Relaxed structures from a DFT study of an adlayer of CH3C on Co/Si-terminated CoSi(100)

They can include metastable forms and reference structures, such as a clean host or a free molecule. Learned potentials proposed many of the starting structures, and made any amorphous part.

A slab (C2Co48H3Si48), relaxed in rev-vdW-DF2 with the first 48 atoms held:
101
Lattice="12.4992 0 0 -3.1248 9.3744 0 0 0 25" pbc="T T F"
Co 0 2.219 6
Co 6.25 2.219 6
Co 3.125 5.344 6
Co 9.374 5.344 6
Co 0 8.469 6
Co 6.25 8.469 6
Si 0.983 0 6.055
Si 7.232 0 6.055
Si 4.107 3.125 6.055
Si 10.357 3.125 6.055
Si 0.983 6.25 6.055
Si 7.232 6.25 6.055
Si 4.687 0.58 6.874
Si 10.937 0.58 6.874
Co 2.468 1.562 6.929
Co 8.718 1.562 6.929
Si 1.562 3.704 6.874
Si 7.812 3.704 6.874
Co -0.657 4.687 6.929
Co 5.593 4.687 6.929
Si -1.562 6.829 6.874
Si 4.687 6.829 6.874
Co 2.468 7.812 6.929
Co 8.718 7.812 6.929
Co 4.687 2.468 8.21
Co 10.937 2.468 8.21
Co 1.562 5.593 8.21
Co 7.812 5.593 8.21
Co -1.562 8.718 8.21
Co 4.687 8.718 8.21
Si 0.58 1.562 8.264
Si 6.829 1.562 8.264
Si 3.704 4.687 8.264
Si 9.954 4.687 8.264
Si 0.58 7.812 8.264
Si 6.829 7.812 8.264
Co 5.344 0 9.139
Co 11.594 0 9.139
Si 3.125 0.983 9.084
Si 9.374 0.983 9.084
Co 2.219 3.125 9.139
Co 8.469 3.125 9.139
Si 0 4.107 9.084
Si 6.25 4.107 9.084
Co -0.906 6.25 9.139
Co 5.344 6.25 9.139
Si 3.125 7.232 9.084
Si 9.374 7.232 9.084
Co 0.011 2.208 10.427
Co 6.254 2.214 10.424
Co 3.142 5.341 10.415
Co 9.38 5.343 10.422
Co 0.018 8.464 10.444
Co 6.262 8.468 10.428
Si 0.991 0.004 10.521
Si 7.231 0.002 10.491
Si 4.109 3.128 10.48
Si 10.354 3.121 10.491
Si 0.993 6.235 10.462
Si 7.235 6.259 10.494
Si 4.675 0.578 11.332
Si 10.944 0.574 11.304
Co 8.728 1.536 11.308
Co 2.475 1.559 11.331
Si 1.547 3.706 11.286
Si 7.81 3.694 11.3
Co -0.65 4.666 11.287
Co 5.606 4.668 11.302
Si -1.564 6.818 11.301
Si 4.696 6.827 11.299
Co 2.494 7.789 11.295
Co 8.751 7.797 11.316
Co 4.743 2.528 12.604
Co 10.976 2.495 12.608
Co 1.61 5.619 12.594
Co 7.849 5.614 12.605
Co 4.724 8.742 12.614
Si 0.642 7.692 12.731
Co -1.477 8.691 12.663
Si 6.841 1.533 12.833
Si 3.74 4.709 12.832
Si 9.968 4.662 12.834
Si 6.864 7.809 12.845
Si 0.611 1.577 12.883
Co 8.447 3.065 13.401
Co 2.155 3.206 13.423
Co -0.968 6.177 13.417
Co 5.35 6.21 13.397
Co 2.212 9.309 13.436
Co 8.464 9.337 13.41
Si 9.472 0.948 13.467
Si 0.05 4.099 13.472
Si 6.343 4.078 13.469
Si 3.23 7.188 13.482
Si 9.435 7.194 13.485
Si 3.166 1.254 13.562
C 0.222 8.909 14.137
C 0.053 8.436 15.571
H 0.204 7.345 15.663
H -0.951 8.674 15.956
H 0.789 8.924 16.233

A slab (C2Co48H3Si48), relaxed in rev-vdW-DF2 with the first 48 atoms held:
101
Lattice="12.4992 0 0 -3.1248 9.3744 0 0 0 25" pbc="T T F"
Co 0 2.219 6
Co 6.25 2.219 6
Co 3.125 5.344 6
Co 9.374 5.344 6
Co 0 8.469 6
Co 6.25 8.469 6
Si 0.983 0 6.055
Si 7.232 0 6.055
Si 4.107 3.125 6.055
Si 10.357 3.125 6.055
Si 0.983 6.25 6.055
Si 7.232 6.25 6.055
Si 4.687 0.58 6.874
Si 10.937 0.58 6.874
Co 2.468 1.562 6.929
Co 8.718 1.562 6.929
Si 1.562 3.704 6.874
Si 7.812 3.704 6.874
Co -0.657 4.687 6.929
Co 5.593 4.687 6.929
Si -1.562 6.829 6.874
Si 4.687 6.829 6.874
Co 2.468 7.812 6.929
Co 8.718 7.812 6.929
Co 4.687 2.468 8.21
Co 10.937 2.468 8.21
Co 1.562 5.593 8.21
Co 7.812 5.593 8.21
Co -1.562 8.718 8.21
Co 4.687 8.718 8.21
Si 0.58 1.562 8.264
Si 6.829 1.562 8.264
Si 3.704 4.687 8.264
Si 9.954 4.687 8.264
Si 0.58 7.812 8.264
Si 6.829 7.812 8.264
Co 5.344 0 9.139
Co 11.594 0 9.139
Si 3.125 0.983 9.084
Si 9.374 0.983 9.084
Co 2.219 3.125 9.139
Co 8.469 3.125 9.139
Si 0 4.107 9.084
Si 6.25 4.107 9.084
Co -0.906 6.25 9.139
Co 5.344 6.25 9.139
Si 3.125 7.232 9.084
Si 9.374 7.232 9.084
Co 0.004 2.214 10.424
Co 6.261 2.208 10.427
Co 3.13 5.342 10.422
Co 9.392 5.341 10.415
Co 0.012 8.468 10.428
Co 6.268 8.464 10.444
Si 0.982 0.002 10.491
Si 7.24 0.003 10.521
Si 4.105 3.12 10.491
Si 10.359 3.128 10.48
Si 7.242 6.234 10.462
Si 0.985 6.258 10.494
Si 4.694 0.574 11.304
Si 10.925 0.578 11.332
Co 2.478 1.536 11.308
Co 8.725 1.558 11.331
Si 1.561 3.693 11.3
Si 7.797 3.706 11.286
Co -0.644 4.667 11.302
Co 5.6 4.665 11.287
Si -1.553 6.827 11.299
Si 4.686 6.817 11.301
Co 2.502 7.796 11.316
Co 8.743 7.789 11.295
Co 4.726 2.494 12.608
Co 10.993 2.528 12.604
Co 1.599 5.613 12.605
Co 7.859 5.619 12.594
Co -1.526 8.741 12.614
Si 6.892 7.692 12.731
Co 4.772 8.69 12.663
Si 0.592 1.533 12.833
Si 3.719 4.661 12.833
Si 9.989 4.709 12.831
Si 0.615 7.808 12.845
Si 6.861 1.575 12.883
Co 2.198 3.064 13.401
Co 8.406 3.205 13.422
Co -0.9 6.209 13.398
Co 5.282 6.176 13.416
Co 2.214 9.336 13.41
Co 8.461 9.309 13.436
Si 3.223 0.948 13.467
Si 0.094 4.078 13.469
Si 6.3 4.098 13.471
Si 3.185 7.193 13.485
Si 9.48 7.188 13.482
Si 9.418 1.254 13.563
C 6.469 8.908 14.137
C 6.298 8.435 15.571
H 6.454 7.346 15.666
H 5.291 8.669 15.951
H 7.028 8.93 16.235

A slab (C2Co48H3Si48), relaxed in rev-vdW-DF2 with the first 48 atoms held:
101
Lattice="12.4992 0 0 -3.1248 9.3744 0 0 0 25" pbc="T T F"
Co 0 2.219 6
Co 6.25 2.219 6
Co 3.125 5.344 6
Co 9.374 5.344 6
Co 0 8.469 6
Co 6.25 8.469 6
Si 0.983 0 6.055
Si 7.232 0 6.055
Si 4.107 3.125 6.055
Si 10.357 3.125 6.055
Si 0.983 6.25 6.055
Si 7.232 6.25 6.055
Si 4.687 0.58 6.874
Si 10.937 0.58 6.874
Co 2.468 1.562 6.929
Co 8.718 1.562 6.929
Si 1.562 3.704 6.874
Si 7.812 3.704 6.874
Co -0.657 4.687 6.929
Co 5.593 4.687 6.929
Si -1.562 6.829 6.874
Si 4.687 6.829 6.874
Co 2.468 7.812 6.929
Co 8.718 7.812 6.929
Co 4.687 2.468 8.21
Co 10.937 2.468 8.21
Co 1.562 5.593 8.21
Co 7.812 5.593 8.21
Co -1.562 8.718 8.21
Co 4.687 8.718 8.21
Si 0.58 1.562 8.264
Si 6.829 1.562 8.264
Si 3.704 4.687 8.264
Si 9.954 4.687 8.264
Si 0.58 7.812 8.264
Si 6.829 7.812 8.264
Co 5.344 0 9.139
Co 11.594 0 9.139
Si 3.125 0.983 9.084
Si 9.374 0.983 9.084
Co 2.219 3.125 9.139
Co 8.469 3.125 9.139
Si 0 4.107 9.084
Si 6.25 4.107 9.084
Co -0.906 6.25 9.139
Co 5.344 6.25 9.139
Si 3.125 7.232 9.084
Si 9.374 7.232 9.084
Co 0.015 2.216 10.428
Co 6.252 2.217 10.432
Co 3.136 5.337 10.428
Co 9.384 5.344 10.423
Co 0.012 8.472 10.417
Co 6.26 8.464 10.425
Si 0.984 0.005 10.497
Si 7.229 -0.001 10.492
Si 4.104 3.11 10.521
Si 10.359 3.13 10.487
Si 0.984 6.252 10.488
Si 7.229 6.253 10.495
Si 4.684 0.577 11.311
Si 10.938 0.571 11.301
Co 2.498 1.54 11.34
Co 8.744 1.54 11.295
Si 1.566 3.709 11.295
Si 7.818 3.703 11.3
Co -0.639 4.67 11.305
Co 5.605 4.651 11.326
Si -1.555 6.818 11.299
Si 4.685 6.82 11.306
Co 2.477 7.797 11.297
Co 8.738 7.791 11.312
Co 10.97 2.501 12.604
Co 1.611 5.642 12.612
Co 7.858 5.621 12.609
Co -1.527 8.72 12.619
Co 4.731 8.741 12.61
Co 4.755 2.444 12.733
Si 0.57 1.58 12.823
Si 6.922 1.558 12.795
Si 3.736 4.688 12.839
Si 9.989 4.687 12.843
Si 0.634 7.806 12.838
Si 6.859 7.804 12.843
Co 5.377 0.022 13.435
Co 2.175 3.125 13.384
Co 8.474 3.088 13.406
Co -0.91 6.211 13.408
Co 5.334 6.207 13.408
Co 8.455 9.331 13.406
Si 2.964 0.916 13.546
Si 9.469 0.958 13.481
Si 0.083 4.095 13.47
Si 6.356 4.078 13.488
Si 3.208 7.225 13.488
Si 9.458 7.194 13.476
C 4.507 1.365 14.436
C 4.825 1.793 15.835
H 5.905 1.994 15.947
H 4.285 2.713 16.116
H 4.551 1.008 16.559

A slab (C6Co48H9Si48), relaxed in rev-vdW-DF2 with the first 48 atoms held:
111
Lattice="12.4992 0 0 -3.1248 9.3744 0 0 0 25" pbc="T T F"
Co 0 2.219 6
Co 6.25 2.219 6
Co 3.125 5.344 6
Co 9.374 5.344 6
Co 0 8.469 6
Co 6.25 8.469 6
Si 0.983 0 6.055
Si 7.232 0 6.055
Si 4.107 3.125 6.055
Si 10.357 3.125 6.055
Si 0.983 6.25 6.055
Si 7.232 6.25 6.055
Si 4.687 0.58 6.874
Si 10.937 0.58 6.874
Co 2.468 1.562 6.929
Co 8.718 1.562 6.929
Si 1.562 3.704 6.874
Si 7.812 3.704 6.874
Co -0.657 4.687 6.929
Co 5.593 4.687 6.929
Si -1.562 6.829 6.874
Si 4.687 6.829 6.874
Co 2.468 7.812 6.929
Co 8.718 7.812 6.929
Co 4.687 2.468 8.21
Co 10.937 2.468 8.21
Co 1.562 5.593 8.21
Co 7.812 5.593 8.21
Co -1.562 8.718 8.21
Co 4.687 8.718 8.21
Si 0.58 1.562 8.264
Si 6.829 1.562 8.264
Si 3.704 4.687 8.264
Si 9.954 4.687 8.264
Si 0.58 7.812 8.264
Si 6.829 7.812 8.264
Co 5.344 0 9.139
Co 11.594 0 9.139
Si 3.125 0.983 9.084
Si 9.374 0.983 9.084
Co 2.219 3.125 9.139
Co 8.469 3.125 9.139
Si 0 4.107 9.084
Si 6.25 4.107 9.084
Co -0.906 6.25 9.139
Co 5.344 6.25 9.139
Si 3.125 7.232 9.084
Si 9.374 7.232 9.084
Co 0.015 2.21 10.419
Co 6.256 2.214 10.438
Co 3.14 5.335 10.419
Co 9.38 5.339 10.438
Co 0.006 8.464 10.438
Co 6.265 8.459 10.419
Si 0.995 0.019 10.509
Si 4.119 3.144 10.509
Si 10.361 3.112 10.457
Si 0.987 6.237 10.457
Si 7.244 6.269 10.51
Si 4.111 9.362 10.456
Si 4.662 0.568 11.326
Si 10.927 0.587 11.279
Co 8.722 1.539 11.271
Co 2.495 1.572 11.329
Si 1.553 3.712 11.279
Si 7.787 3.693 11.326
Co -0.653 4.664 11.271
Co 5.62 4.697 11.329
Si -1.587 6.818 11.325
Si 4.678 6.836 11.279
Co 2.472 7.789 11.271
Co 8.745 7.821 11.329
Co 4.781 2.475 12.645
Co 10.958 2.497 12.588
Co 1.583 5.622 12.588
Co 7.906 5.6 12.646
Co -1.468 8.725 12.646
Co 4.708 8.747 12.588
Si 6.849 1.432 12.737
Si 9.973 4.556 12.739
Si 0.599 7.682 12.739
Si 0.617 1.627 12.873
Si 3.742 4.752 12.873
Si 6.867 7.877 12.873
Co 11.539 0.103 13.415
Co 8.402 2.997 13.434
Co 2.165 3.228 13.415
Co -0.972 6.122 13.434
Co 5.289 6.352 13.416
Co 2.153 9.247 13.434
Si 9.432 0.953 13.468
Si 0.058 4.078 13.468
Si 3.182 7.203 13.468
Si 3.142 1.271 13.574
Si 6.267 4.396 13.574
Si 9.392 7.521 13.573
C 6.422 2.677 14.143
C 9.55 5.803 14.144
C 0.175 8.928 14.144
H 6.298 1.064 15.613
C 6.22 2.167 15.56
H 9.45 4.198 15.626
C 9.352 5.299 15.564
H 0.077 7.321 15.623
C -0.024 8.421 15.563
H -1.022 8.692 15.947
H 5.23 2.457 15.95
H 8.356 5.574 15.95
H 6.984 2.575 16.245
H 10.106 5.726 16.248
H 0.726 8.85 16.25

A slab (C6Co48H9Si48), relaxed in rev-vdW-DF2 with the first 48 atoms held:
111
Lattice="12.4992 0 0 -3.1248 9.3744 0 0 0 25" pbc="T T F"
Co 0 2.219 6
Co 6.25 2.219 6
Co 3.125 5.344 6
Co 9.374 5.344 6
Co 0 8.469 6
Co 6.25 8.469 6
Si 0.983 0 6.055
Si 7.232 0 6.055
Si 4.107 3.125 6.055
Si 10.357 3.125 6.055
Si 0.983 6.25 6.055
Si 7.232 6.25 6.055
Si 4.687 0.58 6.874
Si 10.937 0.58 6.874
Co 2.468 1.562 6.929
Co 8.718 1.562 6.929
Si 1.562 3.704 6.874
Si 7.812 3.704 6.874
Co -0.657 4.687 6.929
Co 5.593 4.687 6.929
Si -1.562 6.829 6.874
Si 4.687 6.829 6.874
Co 2.468 7.812 6.929
Co 8.718 7.812 6.929
Co 4.687 2.468 8.21
Co 10.937 2.468 8.21
Co 1.562 5.593 8.21
Co 7.812 5.593 8.21
Co -1.562 8.718 8.21
Co 4.687 8.718 8.21
Si 0.58 1.562 8.264
Si 6.829 1.562 8.264
Si 3.704 4.687 8.264
Si 9.954 4.687 8.264
Si 0.58 7.812 8.264
Si 6.829 7.812 8.264
Co 5.344 0 9.139
Co 11.594 0 9.139
Si 3.125 0.983 9.084
Si 9.374 0.983 9.084
Co 2.219 3.125 9.139
Co 8.469 3.125 9.139
Si 0 4.107 9.084
Si 6.25 4.107 9.084
Co -0.906 6.25 9.139
Co 5.344 6.25 9.139
Si 3.125 7.232 9.084
Si 9.374 7.232 9.084
Co 0.011 2.22 10.413
Co 6.262 2.215 10.432
Co 3.14 5.329 10.445
Co 9.389 5.338 10.444
Co -0.001 8.459 10.424
Co 6.259 8.454 10.415
Si 4.113 9.358 10.45
Si 0.983 0.011 10.477
Si 4.128 3.12 10.485
Si 10.367 3.122 10.459
Si 0.986 6.256 10.513
Si 7.241 6.261 10.503
Si 4.659 0.586 11.281
Si 10.919 0.582 11.277
Co 8.73 1.538 11.262
Co 2.487 1.559 11.284
Si 1.558 3.701 11.297
Si 7.8 3.699 11.319
Co -0.629 4.676 11.302
Co 5.63 4.687 11.32
Si -1.581 6.83 11.333
Si 4.657 6.834 11.309
Co 2.458 7.812 11.308
Co 8.718 7.81 11.32
Co 10.961 2.493 12.585
Co -1.525 8.785 12.595
Co 4.736 8.772 12.584
Si 6.879 1.469 12.713
Co 4.761 2.472 12.656
Si 3.762 4.598 12.739
Si 9.998 4.566 12.737
Co 1.617 5.567 12.654
Co 7.908 5.603 12.652
Si 0.597 1.591 12.825
Si 0.578 7.804 12.855
Si 6.851 7.844 12.872
Co 5.205 0.056 13.415
Co 11.525 0.08 13.412
Co 8.423 3.021 13.426
Co 2.166 3.079 13.421
Co 5.26 6.323 13.449
Si 3.131 0.982 13.479
Si 9.432 0.956 13.473
Si 0.06 4.061 13.49
Co -0.935 6.193 13.451
Si 6.289 4.376 13.567
Si 3.145 7.523 13.562
Si 9.414 7.512 13.562
C 3.249 5.799 14.131
C 9.565 5.791 14.134
C 6.462 2.661 14.156
C 6.301 2.185 15.59
H 9.5 4.207 15.637
C 3.078 5.326 15.565
C 9.394 5.305 15.563
H 6.537 1.112 15.697
H 3.216 4.232 15.658
H 2.073 5.569 15.945
H 5.272 2.342 15.953
H 8.405 5.582 15.964
H 10.158 5.747 16.226
H 3.814 5.809 16.23
H 6.979 2.739 16.263

A slab (C6Co48H9Si48), relaxed in rev-vdW-DF2 with the first 48 atoms held:
111
Lattice="12.4992 0 0 -3.1248 9.3744 0 0 0 25" pbc="T T F"
Co 0 2.219 6
Co 6.25 2.219 6
Co 3.125 5.344 6
Co 9.374 5.344 6
Co 0 8.469 6
Co 6.25 8.469 6
Si 0.983 0 6.055
Si 7.232 0 6.055
Si 4.107 3.125 6.055
Si 10.357 3.125 6.055
Si 0.983 6.25 6.055
Si 7.232 6.25 6.055
Si 4.687 0.58 6.874
Si 10.937 0.58 6.874
Co 2.468 1.562 6.929
Co 8.718 1.562 6.929
Si 1.562 3.704 6.874
Si 7.812 3.704 6.874
Co -0.657 4.687 6.929
Co 5.593 4.687 6.929
Si -1.562 6.829 6.874
Si 4.687 6.829 6.874
Co 2.468 7.812 6.929
Co 8.718 7.812 6.929
Co 4.687 2.468 8.21
Co 10.937 2.468 8.21
Co 1.562 5.593 8.21
Co 7.812 5.593 8.21
Co -1.562 8.718 8.21
Co 4.687 8.718 8.21
Si 0.58 1.562 8.264
Si 6.829 1.562 8.264
Si 3.704 4.687 8.264
Si 9.954 4.687 8.264
Si 0.58 7.812 8.264
Si 6.829 7.812 8.264
Co 5.344 0 9.139
Co 11.594 0 9.139
Si 3.125 0.983 9.084
Si 9.374 0.983 9.084
Co 2.219 3.125 9.139
Co 8.469 3.125 9.139
Si 0 4.107 9.084
Si 6.25 4.107 9.084
Co -0.906 6.25 9.139
Co 5.344 6.25 9.139
Si 3.125 7.232 9.084
Si 9.374 7.232 9.084
Co 0.012 2.217 10.443
Co 6.273 2.215 10.439
Co 3.132 5.326 10.441
Co 9.378 5.331 10.427
Co 0.009 8.461 10.414
Co 6.255 8.464 10.407
Si 4.124 3.117 10.48
Si 10.367 3.14 10.519
Si 0.987 6.257 10.506
Si 7.229 6.252 10.474
Si -2.135 9.365 10.461
Si 4.12 9.37 10.451
Si 4.672 0.586 11.28
Si 10.93 0.57 11.293
Co 2.499 1.548 11.278
Co 8.76 1.554 11.294
Si 1.546 3.697 11.33
Si 7.804 3.711 11.328
Co -0.639 4.689 11.335
Co 5.6 4.68 11.311
Si -1.585 6.832 11.279
Si 4.645 6.832 11.307
Co 2.464 7.814 11.302
Co 8.712 7.794 11.277
Co 4.756 2.47 12.642
Co 7.85 5.66 12.603
Co -1.538 8.747 12.587
Co 4.737 8.774 12.579
Si 0.624 1.452 12.725
Si 6.902 1.482 12.711
Co 11.006 2.439 12.658
Co 1.645 5.598 12.651
Si 3.742 4.573 12.759
Si 6.826 7.81 12.816
Si 9.967 4.703 12.873
Si 0.603 7.856 12.861
Co 5.235 0.073 13.423
Co 2.163 3.02 13.447
Co 8.462 3.092 13.443
Co -0.986 6.334 13.409
Co 5.253 6.294 13.44
Co 8.403 9.303 13.404
Si 9.439 0.94 13.49
Si 3.152 0.951 13.485
Si 9.418 7.231 13.466
Si 0.006 4.382 13.568
Si 6.308 4.361 13.555
Si 3.152 7.533 13.569
C 6.48 2.646 14.149
C 0.179 2.666 14.145
C 3.25 5.811 14.137
C -0.005 2.179 15.573
C 6.348 2.186 15.59
H 3.124 4.208 15.621
C 3.059 5.312 15.56
H 0.166 1.091 15.66
H 6.621 1.124 15.709
H 11.478 2.392 15.94
H 5.317 2.315 15.96
H 2.075 5.613 15.958
H 7.011 2.775 16.247
H 3.832 5.719 16.233
H 0.706 2.678 16.254

A slab (C10Co48H15Si48), relaxed in rev-vdW-DF2 with the first 48 atoms held:
121
Lattice="12.4992 0 0 -3.1248 9.3744 0 0 0 25" pbc="T T F"
Co 0 2.219 6
Co 6.25 2.219 6
Co 3.125 5.344 6
Co 9.374 5.344 6
Co 0 8.469 6
Co 6.25 8.469 6
Si 0.983 0 6.055
Si 7.232 0 6.055
Si 4.107 3.125 6.055
Si 10.357 3.125 6.055
Si 0.983 6.25 6.055
Si 7.232 6.25 6.055
Si 4.687 0.58 6.874
Si 10.937 0.58 6.874
Co 2.468 1.562 6.929
Co 8.718 1.562 6.929
Si 1.562 3.704 6.874
Si 7.812 3.704 6.874
Co -0.657 4.687 6.929
Co 5.593 4.687 6.929
Si -1.562 6.829 6.874
Si 4.687 6.829 6.874
Co 2.468 7.812 6.929
Co 8.718 7.812 6.929
Co 4.687 2.468 8.21
Co 10.937 2.468 8.21
Co 1.562 5.593 8.21
Co 7.812 5.593 8.21
Co -1.562 8.718 8.21
Co 4.687 8.718 8.21
Si 0.58 1.562 8.264
Si 6.829 1.562 8.264
Si 3.704 4.687 8.264
Si 9.954 4.687 8.264
Si 0.58 7.812 8.264
Si 6.829 7.812 8.264
Co 5.344 0 9.139
Co 11.594 0 9.139
Si 3.125 0.983 9.084
Si 9.374 0.983 9.084
Co 2.219 3.125 9.139
Co 8.469 3.125 9.139
Si 0 4.107 9.084
Si 6.25 4.107 9.084
Co -0.906 6.25 9.139
Co 5.344 6.25 9.139
Si 3.125 7.232 9.084
Si 9.374 7.232 9.084
Co -0.004 2.209 10.448
Co 6.25 2.215 10.425
Co 3.121 5.332 10.446
Co 9.386 5.335 10.409
Co 0 8.456 10.415
Co 6.251 8.454 10.437
Si 7.243 0.02 10.497
Si 4.1 3.101 10.483
Si 10.37 3.145 10.5
Si 7.235 6.239 10.461
Si 0.994 6.262 10.496
Si -2.144 9.348 10.482
Si 4.667 0.603 11.268
Si 10.901 0.573 11.322
Co 2.475 1.514 11.311
Co 8.75 1.574 11.309
Si 1.531 3.696 11.325
Si 7.801 3.717 11.276
Co 5.593 4.65 11.291
Co -0.632 4.709 11.324
Si 4.653 6.809 11.328
Si -1.58 6.851 11.277
Co 2.505 7.828 11.314
Co 8.746 7.784 11.302
Co 7.808 5.618 12.608
Co 4.745 8.735 12.645
Si 0.55 1.449 12.725
Co 4.713 2.461 12.708
Co 10.998 2.515 12.657
Si 3.717 4.562 12.749
Co 1.633 5.632 12.655
Si 6.797 7.691 12.706
Si 6.911 1.631 12.805
Si 9.993 4.742 12.824
Si 0.666 7.865 12.763
Co -1.549 8.712 12.757
Co 5.312 0.125 13.41
Co 2.112 3.021 13.401
Co 8.398 3.237 13.427
Co 5.256 6.126 13.444
Co -0.938 6.385 13.417
Co 8.348 9.262 13.399
Si 3.008 0.912 13.537
Si 6.293 4.078 13.497
Si 9.229 7.134 13.536
Si 9.377 1.288 13.58
Si 0.009 4.418 13.589
Si 3.133 7.531 13.607
C 0.14 2.691 14.134
C 3.257 5.799 14.145
C 6.383 8.935 14.123
C 4.497 1.414 14.484
C -1.787 7.659 14.485
C 6.197 8.425 15.543
H -0.096 1.115 15.627
C -0.071 2.218 15.564
H 2.971 4.221 15.629
C 3.013 5.324 15.57
H 6.282 7.322 15.597
C 4.864 1.81 15.876
C -1.432 8.021 15.891
H 5.208 8.708 15.942
H 5.952 1.981 15.965
H 11.474 2.595 15.968
H 2.057 5.712 15.96
H -0.346 8.198 15.99
H 0.739 2.568 16.229
H 4.357 2.734 16.202
H 3.817 5.658 16.248
H 6.964 8.839 16.22
H -1.951 8.931 16.238
H 4.591 1.011 16.587
H -1.701 7.201 16.578

A slab (C10Co48H15Si48), relaxed in rev-vdW-DF2 with the first 48 atoms held:
121
Lattice="12.4992 0 0 -3.1248 9.3744 0 0 0 25" pbc="T T F"
Co 0 2.219 6
Co 6.25 2.219 6
Co 3.125 5.344 6
Co 9.374 5.344 6
Co 0 8.469 6
Co 6.25 8.469 6
Si 0.983 0 6.055
Si 7.232 0 6.055
Si 4.107 3.125 6.055
Si 10.357 3.125 6.055
Si 0.983 6.25 6.055
Si 7.232 6.25 6.055
Si 4.687 0.58 6.874
Si 10.937 0.58 6.874
Co 2.468 1.562 6.929
Co 8.718 1.562 6.929
Si 1.562 3.704 6.874
Si 7.812 3.704 6.874
Co -0.657 4.687 6.929
Co 5.593 4.687 6.929
Si -1.562 6.829 6.874
Si 4.687 6.829 6.874
Co 2.468 7.812 6.929
Co 8.718 7.812 6.929
Co 4.687 2.468 8.21
Co 10.937 2.468 8.21
Co 1.562 5.593 8.21
Co 7.812 5.593 8.21
Co -1.562 8.718 8.21
Co 4.687 8.718 8.21
Si 0.58 1.562 8.264
Si 6.829 1.562 8.264
Si 3.704 4.687 8.264
Si 9.954 4.687 8.264
Si 0.58 7.812 8.264
Si 6.829 7.812 8.264
Co 5.344 0 9.139
Co 11.594 0 9.139
Si 3.125 0.983 9.084
Si 9.374 0.983 9.084
Co 2.219 3.125 9.139
Co 8.469 3.125 9.139
Si 0 4.107 9.084
Si 6.25 4.107 9.084
Co -0.906 6.25 9.139
Co 5.344 6.25 9.139
Si 3.125 7.232 9.084
Si 9.374 7.232 9.084
Co 0.01 2.201 10.436
Co 6.251 2.209 10.439
Co 3.128 5.335 10.416
Co 9.378 5.329 10.428
Si 0.988 6.246 10.445
Co 0.008 8.466 10.432
Co 6.258 8.456 10.434
Si 1.002 0.001 10.47
Si 4.114 3.145 10.501
Si 10.368 3.116 10.467
Si 7.248 6.246 10.473
Si 4.119 9.373 10.479
Si 4.664 0.579 11.321
Si 10.905 0.586 11.297
Co 2.491 1.565 11.317
Co 8.73 1.56 11.301
Si 1.528 3.712 11.302
Si 7.77 3.708 11.305
Co -0.661 4.676 11.287
Co 5.6 4.7 11.315
Si -1.598 6.833 11.294
Si 4.662 6.841 11.278
Co 2.483 7.802 11.271
Co 8.747 7.81 11.295
Co 4.757 2.487 12.646
Co 11.002 2.492 12.64
Co 7.879 5.62 12.641
Co 1.586 5.66 12.578
Co 4.726 8.725 12.643
Co -1.483 8.751 12.646
Si 0.618 1.487 12.733
Si 9.978 4.596 12.735
Si 0.601 7.726 12.721
Si 6.874 7.743 12.713
Si 6.843 1.464 12.751
Si 3.698 4.732 12.846
Co 11.47 0.032 13.426
Co 8.327 3.14 13.432
Co 2.122 3.206 13.447
Co -1.038 6.265 13.418
Co 5.207 6.332 13.427
Co 2.148 9.282 13.438
Si 3.133 7.215 13.482
Si 9.377 1.24 13.553
Si 3.152 1.267 13.574
Si 0.043 4.384 13.566
Si 6.229 4.412 13.577
Si 9.395 7.506 13.565
C 6.345 2.696 14.15
C 0.123 2.668 14.15
C 9.492 5.796 14.159
C 0.178 8.928 14.16
C 6.371 8.903 14.153
H 6.247 1.091 15.633
C -0.045 2.185 15.582
C 6.153 2.192 15.571
C 9.311 5.304 15.586
C 0.006 8.437 15.588
C 6.205 8.435 15.59
H 0.132 1.097 15.674
H 9.449 4.21 15.666
H 0.179 7.349 15.673
H 6.402 7.354 15.7
H 11.437 2.392 15.956
H 5.156 2.466 15.959
H 8.303 5.543 15.966
H 5.183 8.626 15.956
H -1.008 8.65 15.968
H 6.907 2.62 16.253
H 0.667 2.692 16.256
H 10.043 5.776 16.263
H 0.724 8.934 16.264
H 6.904 8.968 16.258
